Relaxed crystal structures

LuCu5S4 (Pmc21), relaxed in r2SCAN:
{"group": "Pmc2_1", "cell": {"a": 3.874, "b": 6.352, "c": 13.185}, "sites": [["Lu", "2a", 0, 0.7515, 0], ["Cu", "2a", 0, 0.8694, 0.3275], ["Cu", "2b", 0.5, 0.6388, 0.3843], ["Cu", "2b", 0.5, 0.8439, 0.5733], ["Cu", "2a", 0, 0.6277, 0.6699], ["Cu", "2b", 0.5, 0.8147, 0.1915], ["S", "2a", 0, 0.0103, 0.1667], ["S", "2a", 0, 0.4909, 0.3367], ["S", "2b", 0.5, 0.0051, 0.4199], ["S", "2b", 0.5, 0.5189, 0.0898]]}

LuCu3S3 (Cmc21), relaxed in r2SCAN:
{"group": "Cmc2_1", "cell": {"a": 3.878, "b": 19.652, "c": 6.345}, "sites": [["Lu", "4a", 0, 0.6721, 0], ["Cu", "4a", 0, 0.878, 0.1011], ["Cu", "4a", 0, 0.4431, 0.8936], ["Cu", "4a", 0, 0.0473, 0.9433], ["S", "4a", 0, 0.7768, 0.2682], ["S", "4a", 0, 0.4449, 0.2559], ["S", "4a", 0, 0.1119, 0.2411]]}

LuCu3ZnS4 (Pmc21), relaxed in r2SCAN:
{"group": "Pmc2_1", "cell": {"a": 3.833, "b": 6.328, "c": 13.129}, "sites": [["Lu", "2a", 0, 0.7415, 0], ["Zn", "2a", 0, 0.8688, 0.3119], ["Cu", "2b", 0.5, 0.602, 0.419], ["Cu", "2b", 0.5, 0.8673, 0.5757], ["Cu", "2a", 0, 0.6205, 0.6685], ["S", "2a", 0, 0.0135, 0.1546], ["S", "2a", 0, 0.5058, 0.3325], ["S", "2b", 0.5, 0.0026, 0.41], ["S", "2b", 0.5, 0.5156, 0.085]]}

LuBS3 (Pna21), relaxed in r2SCAN:
{"group": "Pna2_1", "cell": {"a": 6.984, "b": 6.125, "c": 8.654}, "sites": [["Lu", "4a", 0.3763, 0.0505, 0], ["B", "4a", 0.3602, 0.6037, 0.1673], ["S", "4a", 0.5141, 0.6394, 1.0024], ["S", "4a", 0.3266, 0.8231, 0.3074], ["S", "4a", 0.2084, 0.3629, 0.1921]]}

LuCu2ScS4 (Pmc21), relaxed in r2SCAN:
{"group": "Pmc2_1", "cell": {"a": 3.819, "b": 6.136, "c": 12.918}, "sites": [["Lu", "2a", 0, 0.7538, 0.134], ["Sc", "2b", 0.5, 0.7455, 0.8664], ["Cu", "2a", 0, 0.6341, 0.4489], ["Cu", "2b", 0.5, 0.8676, 0.5456], ["S", "2a", 0, 0.4735, 0.2909], ["S", "2b", 0.5, 0.0071, 0.7093], ["S", "2a", 0, 0.0125, 0.4555], ["S", "2b", 0.5, 0.4887, 0.5368]]}

LuCu5S4 (Pmn21), relaxed in r2SCAN:
{"group": "Pmn2_1", "cell": {"a": 3.767, "b": 6.826, "c": 13.472}, "sites": [["Lu", "2a", 0, 0.12, 0], ["Cu", "2a", 0, 0.709, 0.0958], ["Cu", "2a", 0, 0.5255, 0.9102], ["Cu", "2a", 0, 0.5385, 0.5511], ["Cu", "2a", 0, 0.2219, 0.4452], ["Cu", "2a", 0, 0.7949, 0.6918], ["S", "2a", 0, 0.3949, 0.1518], ["S", "2a", 0, 0.8439, 0.8574], ["S", "2a", 0, 0.0903, 0.6063], ["S", "2a", 0, 0.6815, 0.3978]]}

LuCu2ScS4 (Pmc21), relaxed in r2SCAN:
{"group": "Pmc2_1", "cell": {"a": 3.788, "b": 6.56, "c": 12.075}, "sites": [["Lu", "2a", 0, 0.6667, 0.113], ["Sc", "2b", 0.5, 0.1672, 0.1153], ["Cu", "2a", 0, 0.9994, 0.314], ["Cu", "2b", 0.5, 0.5011, 0.3102], ["S", "2a", 0, 0.01, 0.0022], ["S", "2b", 0.5, 0.4901, 0.9985], ["S", "2a", 0, 0.33, 0.2454], ["S", "2b", 0.5, 0.8374, 0.2455]]}

LuCu2RhS4 (Pmc21), relaxed in r2SCAN:
{"group": "Pmc2_1", "cell": {"a": 3.716, "b": 6.164, "c": 12.266}, "sites": [["Lu", "2a", 0, 0.6655, 0.113], ["Rh", "2b", 0.5, 0.1907, 0.1121], ["Cu", "2a", 0, 0.951, 0.3354], ["Cu", "2b", 0.5, 0.5173, 0.3104], ["S", "2a", 0, 0.0474, 0.0126], ["S", "2b", 0.5, 0.4983, 0.9919], ["S", "2a", 0, 0.3187, 0.2409], ["S", "2b", 0.5, 0.8697, 0.2372]]}

LuCu2ScS4 (Pm), relaxed in r2SCAN:
{"group": "Pm", "cell": {"a": 6.561, "b": 3.787, "c": 6.032, "beta": 89.97}, "sites": [["Lu", "1a", 0.6667, 0, 0.226], ["Sc", "1b", 0.1672, 0.5, 0.2285], ["Cu", "1a", 1.0011, 0, 0.6274], ["Cu", "1b", 0.4981, 0.5, 0.6198], ["S", "1a", 0.0093, 0, 0.0039], ["S", "1b", 0.4909, 0.5, 0.9965], ["S", "1a", 0.3298, 0, 0.4881], ["S", "1b", 0.8364, 0.5, 0.4937]]}

LuCu2ScS4 (Pc), relaxed in r2SCAN:
{"group": "Pc", "cell": {"a": 6.03, "b": 7.579, "c": 6.558, "beta": 90.02}, "sites": [["Lu", "2a", 0.226, 0.8732, 0.6667], ["Sc", "2a", 0.2301, 0.3767, 0.6657], ["Cu", "2a", 0.6214, 0.8736, -0.0021], ["Cu", "2a", 0.6274, 0.3757, 0.0013], ["S", "2a", 0.9982, 0.8674, 0.0061], ["S", "2a", 0.004, 0.3828, 0.9934], ["S", "2a", 0.4931, 0.8725, 0.3318], ["S", "2a", 0.4905, 0.3781, 0.3341]]}
